Relaxed structures from a DFT study of these cases:
- Ti on Zn's site with added H near the interface of amorphous Al2O3 on amorphous InGaZn4O7
- Ti on Zn's site near the interface of amorphous Al2O3 on amorphous InGaZn4O7

They can include metastable forms and reference structures, such as a clean host or a free molecule. Learned potentials proposed many of the starting structures, and made any amorphous part.

A periodic cell (Al52Ga11HIn11O155TiZn43, charge +2, net moment 1 μB), relaxed in r2SCAN:
274
Lattice="11 0 0 0 11 0 0 0 25.5228" pbc="T T T"
O 2.18 0.324 0.012
Al 3.62 1.36 0.037
Zn 3.568 4.392 0.042
Zn 0.559 1.336 0.22
O 5.518 3.895 0.157
O 8.56 7.755 0.187
Al 10.688 4.58 0.355
Zn 2.267 6.952 0.358
Zn 10.52 7.896 0.424
Zn 5.092 8.64 0.393
Ga 6.644 0.507 0.514
In 7.558 5.821 0.648
O 7.007 9.736 0.606
O 3.206 8.832 0.793
Zn 8.612 2.333 1.403
O 6.022 7.204 1.444
O 2.999 5.596 1.451
O 3.954 1.903 1.692
O 10.412 1.576 1.84
O 6.865 1.386 2.121
O 7.748 4.008 2.057
O 10.85 4.484 2.149
O 0.867 7.614 2.095
In 7.742 8.458 2.15
In 5.693 3.215 2.264
Zn 4.468 6.523 2.384
Zn 1.355 5.712 2.585
O 8.73 6.627 2.6
Zn 2.361 8.891 2.625
Zn 10.664 10.917 2.789
Ga 3.053 0.982 3.024
O 9.527 9.367 3.036
O 1.664 10.704 3.011
Zn 0.333 2.801 3.177
O 4.903 4.898 3.349
Zn 10.486 7.671 3.506
In 8.938 4.829 3.636
O 3.801 7.907 3.638
O 6.955 9.556 3.73
Zn 6.331 0.597 3.817
O 2.159 2.437 3.831
O 4.401 10.98 3.793
O 5.415 2.495 4.414
O 1.933 5.496 4.469
Zn 5.212 9.008 4.453
O 10.198 3.406 4.727
In 3.428 3.889 4.659
Ga 8.669 10.016 4.681
O 10.303 0.183 4.823
O 1.014 8.454 4.84
Zn 5.754 5.821 4.851
Zn 1.138 10.429 5.021
O 9.947 6.413 5.104
Zn 2.659 7.291 5.117
O 7.571 5.044 5.286
O 7.666 0.467 5.361
Zn 4.305 0.651 5.634
O 6.39 7.414 5.685
In 0.359 4.887 5.785
Zn 9.435 1.633 5.884
Ga 8.18 6.891 5.947
O 8.927 8.73 6.024
In 6.433 3.284 6.137
O 4.638 4.736 6.106
O 2.45 0.306 6.164
O 4.927 9.779 6.237
In 10.873 8.091 6.565
O 1.829 3.646 6.702
Zn 6.576 10.794 6.834
Zn 1.488 1.73 6.919
O 3.345 7.65 6.901
O 5.417 1.476 7.063
O 8.212 2.55 7.13
Zn 5.372 8.114 7.292
Zn 2.973 9.636 7.296
O 0.547 6.267 7.495
O 10.714 1.504 7.59
O 0.977 9.384 7.708
O 8.626 6.805 7.84
Zn 4.627 5.181 7.989
O 6.161 4.003 8.193
Zn 2.3 6.882 8.297
O 6.681 9.603 8.364
Zn 4.185 1.252 8.535
Zn 9.701 2.925 8.5
Ga 1.959 3.881 8.554
Zn 0.121 10.863 8.558
Zn 6.953 2.299 8.688
Zn 7.262 5.518 8.668
O 5.654 6.753 8.744
Zn 10.212 5.776 8.912
O 3.857 10.346 8.946
O 2.562 2.183 8.965
In 8.296 8.548 9.005
O 3.101 5.159 9.211
O 0.344 4.071 9.409
O 8.753 4.532 9.412
O 9.55 10.113 9.645
O 5.672 1.419 9.917
Zn 5.675 10.316 9.947
O 8.572 2.054 10.02
O 2.427 7.703 10.003
O 1.146 0.057 10.266
O 10.39 7.056 10.502
Zn 5.479 7.15 10.609
In 2.785 9.672 10.633
Ga 8.539 0.363 10.663
O 7.612 7.287 10.71
In 2.164 1.75 11.019
Ga 8.375 3.655 11.074
Ga 1.124 7.259 11.168
O 4.797 8.885 11.184
O 7.164 10.351 11.24
O 6.565 3.908 11.339
Zn 3.439 5.103 11.262
Zn 10.826 10.117 11.349
Ga 5.4 2.451 11.391
Zn 0.313 4.383 11.354
O 3.72 3.192 11.647
O 3.461 0.291 11.845
Ti 8.968 6.957 11.807
O 9.501 4.997 11.901
O 0.615 2.637 12.123
O 1.625 5.706 12.081
O 1.102 8.868 12.051
H 5.063 9.013 12.105
O 9.569 0.291 12.243
O 4.878 6.108 12.177
O 9.32 8.524 12.707
O 8.427 2.64 12.834
Zn 6.495 5.231 12.779
Zn 7.971 9.949 12.94
O 5.635 1.58 13.127
Ga 10.127 1.931 13.122
Al 4.1 0.504 13.452
O 8.02 6.291 13.556
Zn 0.021 8.581 13.706
Zn 9.584 5.155 13.9
O 2.822 7.456 13.894
Zn 4.269 3.254 14.004
Al 1.81 5.989 14.012
Ga 7.09 2.402 14.092
Zn 4.643 6.836 14.087
Zn 1.532 2.612 14.166
O 2.679 4.404 14.204
O 0.061 6.636 14.155
O 0.209 1.119 14.304
O 3.188 1.65 14.324
O 6.189 4.058 14.333
O 6.121 8.089 14.31
O 4.187 9.951 14.342
O 10.473 3.607 14.408
O 7.183 10.465 14.584
Al 2.812 8.893 14.912
O 1.198 9.591 14.858
Al 7.572 7.311 15.029
Al 5.736 9.64 15.277
Al 0.316 10.968 15.554
O 7.772 1.812 15.693
O 4.356 5.762 15.849
O 9.123 7.759 15.823
O 1.644 5.915 15.904
O 9.662 10.366 15.919
Al 8.062 0.107 15.962
Al 0.018 6.705 16.018
O 4.574 3.274 16.145
Al 10.713 3.711 16.138
Al 2.862 4.437 16.094
Al 5.901 4.69 16.087
O 1.459 3.197 16.229
O 6.91 6.265 16.262
O 5.333 0.106 16.546
O 9.992 5.342 16.514
O 3.184 8.338 16.552
O 6.524 8.895 16.733
O 7.37 4.038 16.987
Al 9.729 8.946 16.991
O 0.844 0.511 17.051
Al 4.81 1.76 17.071
O 0.32 8.153 17.071
O 9.822 2.759 17.247
Al 3.555 6.519 17.403
Al 1.591 1.954 17.528
Al 7.932 2.402 17.549
Al 8.456 5.324 17.52
O 7.739 0.105 17.727
O 3.073 4.77 17.84
Al 1.91 8.623 17.834
O 3.266 1.498 17.901
Al 6.459 7.471 17.859
Al 6.099 10.268 18.018
O 6.12 2.284 18.187
O 5.075 6.48 18.373
O 7.803 6.596 18.587
O 2.467 7.191 18.625
O 9.437 9.425 18.667
O 2.228 10.03 18.803
O 1.091 2.961 18.878
Al 10.177 3.062 19.109
O 9.178 4.57 19.059
O 5.922 8.802 19.064
Al 3.337 0.33 19.246
O 8.75 1.914 19.165
O 5.093 0.124 19.346
Al 8.953 0.152 19.285
Al 2.513 4.203 19.422
Al 5.734 3.079 19.704
O 3.928 3.122 20.047
O 6.471 4.671 20.03
O 1.154 5.289 20.048
Al 5.215 5.913 20.073
O 0.731 8.407 20.09
Al 9.999 8.492 20.061
O 10.671 0.25 20.244
Al 8.219 5.599 20.16
Al 2.039 6.955 20.334
Al 1.185 10.134 20.41
O 9.364 6.973 20.475
O 3.579 5.593 20.607
Al 5.016 8.645 20.589
O 7.733 10.777 20.554
O 2.438 0.42 20.771
Al 6.098 0.354 20.919
O 10.556 3.025 20.929
O 3.285 8.35 20.977
O 5.87 2.08 21.143
O 5.855 7.157 21.171
Al 0.602 4.353 21.414
O 9.526 9.182 21.638
Al 10.742 1.425 21.67
O 5.283 9.973 21.68
Al 4.203 2.657 21.828
O 2.223 3.743 22.04
O 8.381 5.534 22.028
O 1.83 6.633 22.134
Al 9.031 7.286 22.197
Al 8.397 10.466 22.229
O 0.951 10.057 22.34
O 9.226 1.117 22.507
Al 3.298 5.345 22.506
Al 2.346 0.318 22.573
O 3.949 1.154 22.754
O 4.72 4.101 22.789
Al 2.961 8.081 22.755
O 1.062 1.613 22.931
O 6.824 0.331 22.97
O 10.81 4.792 22.958
O 7.632 7.942 23.002
O 4.21 6.847 23.146
Al 5.975 7.224 23.084
Al 8.971 4.565 23.342
O 10.436 7.487 23.284
O 7.559 3.376 23.393
Al 10.617 9.308 23.376
Al 5.056 10.565 23.402
Al 7.899 1.657 23.545
O 3.248 9.854 23.5
Al 0.823 6.35 23.661
Al 1.642 3.265 23.776
O 8.958 9.945 23.896
Al 6.041 4.217 23.985
O 2.286 5.095 24.084
O 5.762 8.873 24.111
O 6.531 5.883 24.202
O 1.935 7.865 24.231
Al 7.699 8.887 24.568
O 3.029 2.741 24.743
Al 2.119 9.573 25.028
O 5.048 0.419 25.087
O 0.403 3.16 25.117
O 9.081 4.733 25.125
O 0.295 9.544 25.087
O 8.016 1.472 25.273
O 0.354 6.143 25.434

A periodic cell (Al52Ga11HIn11O155TiZn43, charge +1), relaxed in r2SCAN:
274
Lattice="11 0 0 0 11 0 0 0 25.5228" pbc="T T T"
O 2.186 0.315 0.003
Zn 3.582 4.399 0.046
Al 3.629 1.343 0.057
Zn 0.563 1.324 0.179
O 5.523 3.878 0.164
O 8.573 7.754 0.174
Al 10.687 4.577 0.349
Zn 2.264 6.956 0.366
Zn 10.525 7.9 0.427
Zn 5.104 8.632 0.382
Ga 6.653 0.488 0.51
O 7.013 9.719 0.591
In 7.568 5.815 0.66
O 3.224 8.836 0.795
Zn 8.638 2.269 1.418
O 3.007 5.603 1.443
O 6.017 7.199 1.438
O 3.985 1.823 1.724
O 10.449 1.535 1.83
O 7.782 3.949 2.031
O 6.891 1.335 2.123
O 10.873 4.453 2.143
O 0.91 7.591 2.109
In 7.766 8.439 2.127
In 5.73 3.174 2.248
Zn 4.474 6.52 2.389
O 8.676 6.565 2.546
Zn 1.38 5.681 2.585
Zn 2.417 8.868 2.629
Zn 10.714 10.87 2.769
O 9.571 9.325 2.984
O 1.699 10.654 3.045
Ga 3.098 0.922 3.077
Zn 0.371 2.744 3.162
O 4.861 4.845 3.284
Zn 10.532 7.661 3.522
In 8.992 4.767 3.577
O 3.845 7.906 3.667
O 7 9.576 3.678
O 2.186 2.384 3.836
Zn 6.318 0.617 3.858
O 4.415 10.924 3.895
O 5.507 2.506 4.345
O 1.98 5.442 4.456
Zn 5.353 8.917 4.488
Ga 8.68 9.996 4.635
O 10.238 3.338 4.699
In 3.463 3.81 4.655
O 10.316 0.14 4.799
Zn 5.783 5.674 4.757
O 0.975 8.377 4.888
O 9.993 6.296 4.975
Zn 2.638 7.266 5.086
Zn 1.098 10.339 5.054
O 7.594 4.935 5.2
O 7.723 0.476 5.323
O 6.399 7.3 5.503
In 0.389 4.82 5.744
Zn 4.277 0.348 5.778
Ga 8.188 6.747 5.833
Zn 9.469 1.609 5.884
O 8.916 8.607 5.871
In 6.465 3.194 6.142
O 4.667 4.664 6.087
O 2.398 0.171 6.228
O 5.31 9.705 6.335
In 10.785 7.96 6.599
O 1.806 3.562 6.677
O 3.321 7.723 6.856
Zn 6.733 10.949 6.922
O 5.303 1.482 6.98
Zn 1.491 1.636 7.025
O 8.232 2.505 7.119
Zn 5.34 7.928 7.135
O 0.616 6.177 7.438
Zn 2.751 9.561 7.456
O 10.684 1.46 7.625
O 8.748 6.575 7.633
O 0.812 9.318 7.713
Zn 4.654 4.989 8.004
O 6.204 3.879 8.202
Zn 2.352 6.816 8.254
Zn 4.148 1.369 8.508
Ga 1.891 3.878 8.526
Zn 9.64 2.861 8.573
Zn 7.321 5.443 8.582
O 5.67 6.632 8.557
In 8.003 8.636 8.64
Zn 0.004 10.806 8.612
Zn 6.961 2.152 8.778
O 7.167 10.959 8.832
O 2.466 2.166 8.921
Zn 10.188 5.74 8.895
O 3.789 10.398 8.882
O 3.091 5.124 9.132
O 0.319 4.08 9.42
O 8.733 4.479 9.457
O 9.532 9.931 9.671
Zn 5.523 10.48 9.834
O 2.458 7.702 9.936
O 5.451 1.529 10.006
O 8.544 2.014 10.136
O 1.155 -0.001 10.247
Ga 8.362 0.186 10.43
Zn 5.561 7.291 10.353
O 10.44 6.984 10.466
O 7.596 7.219 10.725
In 2.851 9.651 10.677
In 2.119 1.724 11.002
Ga 8.34 3.641 11.144
Ga 1.153 7.243 11.113
O 4.923 8.961 11.139
Zn 3.444 5.153 11.224
Zn 10.772 9.977 11.251
O 6.543 3.933 11.438
Zn 0.312 4.42 11.39
Ga 5.306 2.561 11.47
H 6.384 9.707 11.539
O 3.595 3.248 11.588
O 7.064 10.426 11.609
Ti 8.978 6.953 11.748
O 3.441 0.312 11.846
O 9.496 5.003 11.913
O 4.919 6.227 11.908
O 1.162 8.851 11.997
O 9.501 0.206 12.093
O 0.537 2.616 12.05
O 1.676 5.734 12.08
O 9.419 8.515 12.674
Zn 6.395 5.357 12.812
Ga 10.086 1.761 12.926
O 8.465 2.66 12.925
Zn 4.747 7.9 12.979
Zn 8.206 9.972 13.144
O 5.552 1.702 13.217
Al 4.036 0.568 13.461
O 8.031 6.329 13.552
Zn 0.127 8.597 13.678
O 2.982 7.571 13.842
Zn 9.617 5.242 13.899
Zn 1.42 2.757 14.143
Zn 4.252 3.245 14.105
Al 1.997 6.08 14.052
O 6.27 8.326 14.144
Ga 7.095 2.48 14.154
O 2.726 4.453 14.244
O 0.214 6.713 14.218
O 0.078 1.211 14.304
O 3.03 1.688 14.257
O 4.222 10.021 14.345
O 6.21 4.143 14.357
O 10.665 3.846 14.461
O 7.26 10.653 14.643
O 1.262 9.679 14.815
Al 7.551 7.388 14.972
Al 2.871 8.942 14.952
Al 5.805 9.769 15.243
Al 0.357 0.044 15.521
O 7.779 1.931 15.795
O 9.056 7.887 15.797
Al 8.129 0.232 16.036
O 4.345 5.717 16.016
O 1.802 6.03 15.984
Al 0.176 6.761 16.048
O 9.712 10.464 15.963
O 4.592 3.248 16.14
Al 5.902 4.818 16.072
Al 10.798 3.854 16.185
Al 2.961 4.456 16.154
O 6.852 6.402 16.229
O 1.511 3.279 16.288
O 5.349 0.185 16.546
O 10.091 5.488 16.621
O 3.189 8.43 16.592
O 6.396 8.927 16.707
O 0.914 0.583 17.011
O 7.386 4.193 17.003
Al 9.732 9.001 16.97
Al 4.851 1.802 17.121
O 0.339 8.238 17.054
O 9.849 2.917 17.259
Al 3.521 6.51 17.427
Al 1.634 2.016 17.543
Al 7.962 2.583 17.557
Al 8.534 5.408 17.563
O 7.737 0.037 17.76
Al 6.425 7.489 17.811
Al 1.927 8.677 17.839
O 3.297 1.549 17.948
O 3.072 4.747 17.938
Al 6.08 10.267 17.988
O 6.169 2.363 18.218
O 5.037 6.562 18.437
O 7.782 6.639 18.592
O 2.424 7.219 18.633
O 9.483 9.446 18.674
O 2.209 10.071 18.835
O 1.097 2.949 18.94
O 8.792 1.922 19.108
Al 10.199 3.096 19.125
O 9.16 4.594 19.108
O 5.963 8.838 19.08
O 5.096 0.158 19.332
Al 8.946 0.159 19.262
Al 3.335 0.363 19.267
Al 2.515 4.199 19.498
Al 5.742 3.111 19.739
O 3.942 3.112 20.113
O 6.457 4.705 20.069
O 1.136 5.306 20.076
Al 5.196 5.943 20.088
O 0.733 8.425 20.145
Al 10.004 8.511 20.069
Al 8.183 5.639 20.175
O 10.679 0.27 20.272
Al 2.022 6.975 20.343
Al 1.183 10.158 20.432
O 9.355 6.995 20.483
O 3.572 5.588 20.641
Al 5.036 8.655 20.581
O 7.759 10.812 20.569
O 2.454 0.431 20.806
Al 6.11 0.356 20.878
O 10.531 3.047 20.961
O 3.306 8.348 20.986
O 5.907 2.079 21.164
O 5.858 7.172 21.195
Al 0.575 4.378 21.437
Al 10.747 1.443 21.684
O 9.528 9.194 21.654
O 5.292 9.998 21.668
Al 4.253 2.637 21.859
O 8.37 5.558 22.041
O 2.191 3.767 22.056
O 1.833 6.647 22.151
Al 9.038 7.305 22.205
Al 8.409 10.487 22.239
O 0.956 10.073 22.372
O 9.237 1.133 22.532
Al 3.289 5.343 22.518
Al 2.355 0.322 22.598
O 3.961 1.157 22.792
O 4.714 4.09 22.822
Al 2.974 8.078 22.76
O 6.84 0.325 23.002
O 1.071 1.619 22.953
O 10.792 4.828 22.976
O 7.638 7.945 23.013
Al 5.978 7.226 23.091
O 4.213 6.837 23.167
Al 8.962 4.583 23.346
O 10.441 7.503 23.298
O 7.558 3.383 23.403
Al 10.622 9.32 23.388
Al 5.073 10.568 23.398
O 3.261 9.848 23.502
Al 7.901 1.664 23.556
Al 0.821 6.361 23.671
Al 1.653 3.266 23.788
O 8.971 9.953 23.908
Al 6.045 4.219 24
O 2.286 5.095 24.103
O 5.76 8.872 24.1
O 6.532 5.885 24.218
O 1.942 7.869 24.242
Al 7.709 8.89 24.563
O 3.02 2.737 24.79
Al 2.13 9.568 25.029
O 5.056 0.408 25.093
O 0.393 3.158 25.11
O 9.082 4.741 25.127
O 0.304 9.546 25.107
O 8.025 1.464 25.279
O 0.352 6.147 25.446

A periodic cell (Al52Ga11HIn11O155TiZn43, charge +3), relaxed in r2SCAN:
274
Lattice="11 0 0 0 11 0 0 0 25.5228" pbc="T T T"
Al 3.624 1.333 0.047
Zn 3.586 4.356 0.044
O 2.189 0.296 0.052
Zn 0.555 1.303 0.19
O 5.53 3.878 0.159
Zn 2.364 6.867 0.23
O 8.569 7.745 0.216
Al 10.683 4.572 0.339
Zn 10.546 7.889 0.398
Zn 5.104 8.648 0.384
Ga 6.659 0.495 0.504
In 7.546 5.821 0.622
O 7.012 9.723 0.613
O 3.215 8.792 0.775
Zn 8.628 2.319 1.391
O 3.003 5.583 1.444
O 6.034 7.199 1.455
O 3.967 1.871 1.708
O 10.425 1.561 1.85
O 7.762 4.006 2.04
O 6.888 1.366 2.12
O 10.837 4.475 2.144
O 0.839 7.615 2.1
In 5.716 3.189 2.236
In 7.744 8.458 2.159
Zn 4.462 6.529 2.361
Zn 1.343 5.729 2.524
Zn 2.335 8.876 2.564
O 8.736 6.641 2.678
Zn 10.643 10.909 2.808
Ga 3.054 0.955 3.028
O 1.659 10.686 3.028
O 9.509 9.368 3.093
Zn 0.351 2.79 3.158
O 4.89 4.876 3.294
Zn 10.453 7.651 3.474
In 8.959 4.793 3.603
O 3.792 7.917 3.612
O 6.956 9.572 3.737
Zn 6.33 0.625 3.836
O 2.167 2.415 3.838
O 4.394 10.977 3.848
O 5.477 2.506 4.371
O 1.923 5.468 4.431
Zn 5.207 9.024 4.395
In 3.444 3.872 4.61
O 10.216 3.401 4.72
Ga 8.642 10.004 4.728
Zn 5.809 5.728 4.76
O 0.973 8.434 4.825
O 10.288 0.166 4.86
Zn 2.611 7.279 5.031
Zn 1.114 10.401 5.014
O 9.947 6.413 5.14
O 7.606 4.966 5.28
O 7.657 0.469 5.39
O 6.424 7.341 5.558
Zn 4.263 0.523 5.702
In 0.374 4.854 5.762
Zn 9.429 1.592 5.935
Ga 8.181 6.805 5.915
In 6.437 3.218 6.136
O 4.654 4.708 6.058
O 2.406 0.224 6.206
O 8.872 8.736 6.15
O 5.041 9.7 6.26
In 10.858 8.022 6.533
O 1.797 3.605 6.697
O 3.247 7.65 6.833
Zn 6.58 10.82 6.887
O 5.35 1.466 7.037
Zn 1.496 1.682 6.983
Zn 5.238 7.939 7.059
O 8.205 2.515 7.166
Zn 2.858 9.584 7.371
O 0.521 6.201 7.477
O 10.703 1.468 7.633
O 0.88 9.32 7.725
O 8.627 6.73 7.81
Zn 4.625 5.102 7.946
O 6.147 3.945 8.19
Zn 2.266 6.83 8.26
Ga 1.939 3.858 8.547
O 5.714 6.752 8.538
Zn 4.18 1.254 8.561
Zn 9.693 2.868 8.566
Zn 7.273 5.444 8.633
O 6.909 10.027 8.603
Zn 0.113 10.828 8.604
Zn 6.954 2.253 8.734
In 8.318 8.584 8.716
O 2.522 2.149 8.929
Zn 10.214 5.723 8.945
O 3.806 10.349 8.907
O 3.102 5.15 9.127
O 0.342 4.055 9.427
O 8.737 4.476 9.433
O 9.562 10.019 9.678
O 2.406 7.692 9.932
O 5.664 1.384 9.964
Zn 5.548 10.329 10.02
O 8.525 1.987 10.067
O 1.155 0.022 10.28
Zn 5.44 7.293 10.331
O 10.416 7.02 10.482
Ga 8.56 0.272 10.642
O 7.658 7.53 10.609
In 2.827 9.632 10.663
In 2.149 1.736 11.021
Ga 8.357 3.636 11.135
Ga 1.147 7.236 11.143
Zn 3.47 5.119 11.214
O 4.793 8.882 11.19
H 7.28 9.295 11.18
Ga 5.374 2.482 11.407
O 6.552 3.918 11.354
Zn 0.333 4.408 11.398
Zn 10.857 10.083 11.389
O 7.195 10.239 11.435
O 3.682 3.206 11.516
Ti 8.953 7.002 11.741
O 3.5 0.312 11.793
O 9.499 5.016 11.879
O 4.946 6.197 11.892
O 1.162 8.84 12.035
O 0.585 2.632 12.085
O 1.695 5.712 12.06
O 9.569 0.272 12.24
O 9.421 8.522 12.667
O 8.421 2.617 12.847
Zn 6.382 5.297 12.796
Zn 4.757 7.902 12.98
O 5.634 1.613 13.127
Ga 10.132 1.955 13.134
Zn 8.213 9.969 13.207
Al 4.113 0.509 13.415
O 8.017 6.331 13.474
Zn 0.13 8.542 13.718
O 2.984 7.527 13.83
Zn 9.634 5.24 13.878
Al 2.01 6.039 14.038
Ga 7.091 2.43 14.134
Zn 4.295 3.233 14.099
O 6.305 8.326 14.126
O 3.158 1.644 14.244
Zn 1.537 2.656 14.177
O 2.712 4.391 14.21
O 0.186 6.629 14.166
O 0.221 1.132 14.291
O 6.197 4.094 14.327
O 4.234 9.968 14.327
O 10.463 3.639 14.393
O 7.232 10.674 14.627
O 1.267 9.607 14.85
Al 7.552 7.358 14.957
Al 2.886 8.887 14.955
Al 5.81 9.745 15.252
Al 0.367 10.979 15.545
O 9.096 7.824 15.745
O 7.808 1.915 15.756
O 1.767 5.979 15.929
O 9.697 10.407 15.914
Al 8.131 0.215 16.029
O 4.325 5.685 15.986
Al 0.142 6.706 16.024
O 4.593 3.226 16.132
Al 10.731 3.74 16.124
Al 2.935 4.435 16.14
Al 5.886 4.78 16.072
O 1.47 3.233 16.234
O 6.838 6.362 16.186
O 5.348 0.146 16.541
O 10.054 5.394 16.511
O 3.199 8.371 16.593
O 6.479 8.914 16.693
O 0.869 0.552 17.037
O 7.372 4.148 16.99
O 0.325 8.173 17.048
Al 9.722 8.951 16.956
Al 4.837 1.77 17.111
O 9.827 2.839 17.257
Al 3.544 6.482 17.425
Al 1.61 1.988 17.537
Al 8.533 5.355 17.536
Al 7.94 2.53 17.569
O 7.742 0.071 17.75
Al 6.437 7.466 17.799
Al 1.919 8.627 17.84
O 3.279 1.518 17.921
O 3.051 4.721 17.91
Al 6.097 10.255 17.992
O 6.151 2.334 18.207
O 5.061 6.512 18.414
O 7.807 6.616 18.542
O 2.434 7.175 18.626
O 9.464 9.432 18.648
O 2.213 10.037 18.812
O 1.086 2.94 18.915
O 8.768 1.923 19.143
Al 10.194 3.072 19.125
O 9.183 4.585 19.078
O 5.943 8.809 19.051
Al 3.332 0.333 19.246
O 5.095 0.135 19.322
Al 8.952 0.156 19.272
Al 2.508 4.181 19.479
Al 5.739 3.097 19.73
O 3.936 3.104 20.094
O 6.47 4.69 20.051
O 1.137 5.282 20.07
Al 5.203 5.925 20.086
O 0.723 8.403 20.11
Al 9.992 8.504 20.054
Al 8.194 5.619 20.154
O 10.672 0.25 20.255
Al 2.019 6.949 20.334
Al 1.182 10.134 20.411
O 9.33 6.995 20.466
O 3.575 5.579 20.632
Al 5.026 8.645 20.57
O 7.747 10.787 20.56
O 2.447 0.415 20.781
Al 6.103 0.346 20.877
O 10.539 3.027 20.956
O 3.293 8.341 20.969
O 5.897 2.069 21.155
O 5.854 7.165 21.186
Al 0.581 4.357 21.433
O 9.524 9.182 21.648
Al 10.744 1.421 21.677
O 5.289 9.981 21.664
Al 4.24 2.63 21.847
O 8.38 5.538 22.026
O 2.195 3.754 22.064
O 1.825 6.629 22.14
Al 9.025 7.291 22.193
Al 8.397 10.469 22.235
O 0.959 10.049 22.346
O 9.233 1.112 22.522
Al 3.291 5.338 22.512
Al 2.353 0.307 22.573
Al 2.959 8.081 22.739
O 3.958 1.143 22.778
O 4.712 4.084 22.81
O 1.067 1.597 22.949
O 6.832 0.319 22.998
O 10.8 4.802 22.98
O 7.635 7.924 23.025
Al 5.968 7.228 23.084
O 4.202 6.846 23.163
Al 8.965 4.566 23.334
O 10.424 7.488 23.295
O 7.559 3.373 23.397
Al 10.615 9.311 23.369
Al 5.069 10.565 23.392
Al 7.901 1.654 23.545
O 3.255 9.847 23.503
Al 0.802 6.35 23.65
Al 1.642 3.247 23.783
O 8.961 9.938 23.907
Al 6.044 4.208 23.981
O 2.3 5.099 24.111
O 5.768 8.872 24.109
O 6.515 5.879 24.21
O 1.917 7.873 24.213
Al 7.709 8.877 24.572
O 3.017 2.717 24.768
Al 2.122 9.559 25.021
O 5.055 0.402 25.1
O 0.394 3.142 25.122
O 9.075 4.737 25.123
O 0.296 9.554 25.089
O 8.028 1.47 25.275
O 0.366 6.133 25.439
